Relaxed surfaces of AlIn7As8 (P3m1)

Miller indices refer to the conventional cell with roughly a = 8.5 Å, c = 7.0 Å. A slab's termination, or an adsorbate's site, needn't be the most stable one. Unless it was free, the lattice is the bulk crystal's, which may come from another functional.

A (10-10) slab (2 Al, 16 As and 14 In atoms), relaxed in r2SCAN+rVV10 with the first 16 atoms held:
32
Lattice="6.991 0 0 0 8.5026 0 0 0 26.5999" pbc="T T F"
As 2.629 0 10.876
In 6.987 0 10.868
As 2.463 4.251 10.86
Al 6.982 4.251 10.86
As 6.147 2.227 12.028
As 6.147 6.276 12.028
In 3.504 2.161 12.066
In 3.504 6.342 12.066
As 2.629 2.112 14.533
In 6.987 2.119 14.537
As 2.629 6.391 14.533
In 6.987 6.384 14.537
In 3.504 0 15.809
In 3.482 4.251 15.769
As 6.109 4.251 15.769
As 6.147 0 15.886
As 2.814 2.139 6.867
As 2.814 6.364 6.867
In 0.428 2.141 7.741
In 0.428 6.361 7.741
In 3.374 0 8.32
As 6.074 0 8.36
In 3.386 4.251 8.351
As 6.097 4.251 8.56
As 2.446 0 18.264
Al 6.901 0 18.26
As 2.598 4.251 18.286
In 6.892 4.251 18.306
In 3.896 2.077 18.905
In 3.896 6.425 18.905
As 6.332 1.999 19.614
As 6.332 6.503 19.614

A (11-20) slab (3 Al, 24 As and 21 In atoms), relaxed in r2SCAN+rVV10:
48
Lattice="6.991 0 0 0 14.7269 0 0 0 27.1214" pbc="T T F"
As 2.684 11.171 6.917
As 6.175 8.301 7.177
In 3.749 8.97 7.744
In 0.306 10.564 7.711
As 2.719 0.201 8.987
As 6.214 4.911 9.07
As 6.027 12.28 9.246
In 3.339 12.376 9.188
Al 6.823 7.287 9.328
As 2.363 7.361 9.301
In 3.779 5.224 9.764
In 0.332 14.471 9.782
In 3.439 1.094 11.346
In 6.913 3.77 11.325
As 2.572 3.612 11.401
As 6.053 8.54 11.35
In 3.395 8.611 11.438
As 2.55 11.098 11.396
In 6.885 11.05 11.458
As 6.093 1.216 11.552
As 2.414 0.045 13.561
Al 6.923 0.043 13.561
In 3.428 4.848 13.561
As 6.064 4.873 13.561
As 2.531 7.339 13.561
In 6.874 7.366 13.561
In 3.395 12.329 13.561
As 6.053 12.429 13.561
As 6.093 1.216 15.57
As 2.572 3.612 15.721
In 3.395 8.611 15.683
In 6.885 11.05 15.663
As 2.55 11.098 15.726
In 3.439 1.094 15.775
In 6.913 3.77 15.796
As 6.053 8.54 15.771
In 0.332 14.471 17.34
In 3.779 5.224 17.358
Al 6.823 7.287 17.793
As 2.363 7.361 17.82
As 6.027 12.28 17.875
In 3.339 12.376 17.933
As 2.719 0.201 18.134
As 6.214 4.911 18.052
In 3.749 8.97 19.377
In 0.306 10.564 19.41
As 6.175 8.301 19.944
As 2.684 11.171 20.204

A (10-10) slab (2 Al, 16 As and 14 In atoms), relaxed in r2SCAN+rVV10 with the first 16 atoms held:
32
Lattice="6.991 0 0 0 8.5026 0 0 0 26.7293" pbc="T T F"
As 2.629 2.139 10.844
In 6.987 2.133 10.848
As 2.629 6.363 10.844
In 6.987 6.37 10.848
In 3.482 0 12.079
As 6.109 0 12.079
In 3.504 4.251 12.12
As 6.147 4.251 12.196
As 2.629 0 14.549
In 6.987 0 14.541
As 2.463 4.251 14.533
Al 6.982 4.251 14.533
In 3.504 2.161 15.74
As 6.147 2.227 15.702
In 3.504 6.342 15.74
As 6.147 6.276 15.702
As 2.822 4.251 6.849
As 2.563 0 6.931
In 0.41 4.251 7.664
Al 0.369 0 7.809
As 6.099 2.044 8.325
In 3.372 2.108 8.295
In 3.372 6.394 8.295
As 6.099 6.458 8.325
As 2.604 2.134 18.245
As 2.604 6.368 18.245
In 6.896 2.157 18.267
In 6.896 6.346 18.267
In 3.929 0 18.916
In 3.939 4.251 18.957
As 6.343 0 19.687
As 6.341 4.251 19.776

A (21-30) slab (4 Al, 32 As and 28 In atoms), relaxed in r2SCAN+rVV10 with the first 25 atoms held:
64
Lattice="6.991 0 0 0 22.4956 0 0 0 24.5568" pbc="T T F"
In 3.504 13.698 10.421
As 6.147 13.773 10.407
In 3.504 2.397 10.468
As 6.147 2.372 10.539
In 6.987 8.845 11.355
As 2.629 8.853 11.354
As 2.629 20.08 11.372
In 6.987 20.083 11.364
As 6.147 17.599 11.732
In 3.482 6.427 11.821
As 6.109 6.427 11.821
In 3.504 17.648 11.79
As 2.463 1.607 12.748
Al 6.982 1.607 12.748
As 2.629 12.844 12.736
In 6.987 12.849 12.742
In 3.504 21.732 13.204
As 6.147 21.807 13.19
In 3.504 10.431 13.251
As 6.147 10.406 13.323
In 6.987 5.621 14.147
As 2.629 16.887 14.137
In 6.987 16.88 14.138
As 2.629 5.619 14.155
As 6.147 3.137 14.515
As 2.777 19.415 6.928
As 2.514 8.214 7.009
As 6.245 5.666 7.488
As 6.25 16.59 7.647
In 0.392 18.918 7.77
Al 0.307 7.803 7.865
In 3.782 6.23 8.052
In 3.819 17.361 8.095
As 2.828 0.984 8.319
As 2.828 12.262 8.3
As 6.105 9.644 8.954
In 3.389 9.781 8.968
In 0.403 11.932 9.022
As 6.104 20.874 8.972
In 3.409 20.996 8.98
In 0.424 0.623 9.074
As 2.632 4.818 9.931
In 6.966 4.84 9.896
As 2.469 16.077 9.948
Al 6.963 16.085 9.94
In 3.474 3.161 14.659
In 3.467 14.431 14.691
As 6.128 14.444 14.65
In 3.877 7.45 15.512
Al 6.905 9.506 15.528
In 3.901 18.675 15.528
As 2.444 9.624 15.578
In 6.906 20.834 15.575
As 2.611 20.928 15.587
As 6.321 7.199 16.174
As 6.322 18.351 16.234
In 0.349 1.901 16.51
In 0.356 13.054 16.51
In 3.828 11.493 16.807
In 3.867 0.335 16.891
As 2.745 2.65 17.149
As 2.742 13.817 17.161
As 6.256 10.912 17.458
As 6.275 22.351 17.67

A (20-23) slab (6 Al, 48 As and 42 In atoms), relaxed in r2SCAN+rVV10 with the first 32 atoms held:
96
Lattice="8.5026 0 0 4.2513 26.1434 0 0 0 24.7859" pbc="T T F"
In 2.09 4.593 11.116
In 6.412 4.593 11.116
In 4.251 17.613 11.149
In 8.503 17.636 11.108
As 4.251 9.08 11.359
In 2.119 10.59 11.442
In 6.384 10.59 11.442
As 6.478 22.221 11.359
As 10.527 22.221 11.359
In 4.251 23.652 11.449
Al 8.503 23.656 11.44
As 8.503 9.001 11.453
As 4.251 15.017 11.56
As 2.139 2.041 11.696
As 6.363 2.041 11.696
As 8.503 15.092 11.709
In 4.251 1.431 13.118
In 8.503 1.453 13.077
In 6.342 14.554 13.085
In 10.664 14.554 13.085
As 2.024 6.039 13.328
As 6.478 6.039 13.328
As 8.503 19.041 13.328
In 4.251 7.469 13.418
Al 8.503 7.473 13.409
As 4.251 18.962 13.422
In 6.37 20.551 13.412
In 10.635 20.551 13.412
As 8.503 24.978 13.529
As 2.112 12.002 13.665
As 6.391 12.002 13.665
As 4.251 25.053 13.678
As 8.527 15.166 7.126
As 2.005 2.143 7.237
As 6.489 2.181 7.21
As 4.228 14.971 7.344
As 8.538 21.058 7.419
As 2.086 8.026 7.46
As 6.42 8.032 7.468
As 4.234 21.063 7.468
In 2.848 10.469 7.643
In 4.983 23.511 7.612
In 5.663 10.476 7.653
In 7.805 23.505 7.661
In 4.238 3.31 7.968
In 6.362 16.3 8
Al 8.506 3.282 8.078
In 10.645 16.365 8.059
In 4.25 7.718 8.994
In 8.507 7.833 9.026
In 6.402 20.789 9.008
In 10.618 20.949 8.992
In 2.116 0.652 9.437
In 6.365 0.695 9.389
As 2.191 12.289 9.429
As 6.312 12.302 9.435
In 8.51 13.77 9.376
As 4.219 25.281 9.391
Al 4.245 13.696 9.451
As 8.518 25.23 9.523
As 8.504 5.151 9.63
As 6.362 18.247 9.745
As 4.251 5.195 9.779
As 10.645 18.332 9.762
In 4.252 11.655 15.141
In 10.579 24.55 15.131
In 6.425 24.703 15.109
In 8.503 11.484 15.183
As 6.29 15.964 15.24
As 4.255 2.779 15.328
As 8.501 3.002 15.334
As 10.751 16.169 15.323
Al 4.388 17.489 15.434
In 2.214 4.43 15.474
In 6.291 4.434 15.474
In 8.422 17.487 15.474
As 8.502 8.75 15.586
As 4.249 9.052 15.559
As 6.322 22.106 15.579
As 10.571 21.872 15.765
In 2.243 7.769 16.557
In 6.257 7.77 16.553
In 4.317 20.801 16.563
In 8.312 20.807 16.596
Al 4.257 0.857 16.784
In 8.493 0.89 16.846
In 10.662 14.045 16.839
In 6.365 13.938 16.877
As 6.497 25.83 17.497
As 10.507 25.792 17.476
As 4.228 12.656 17.598
As 8.544 12.689 17.552
As 5.036 18.561 17.624
As 3.004 5.614 17.774
As 5.499 5.616 17.773
As 7.539 18.626 17.765
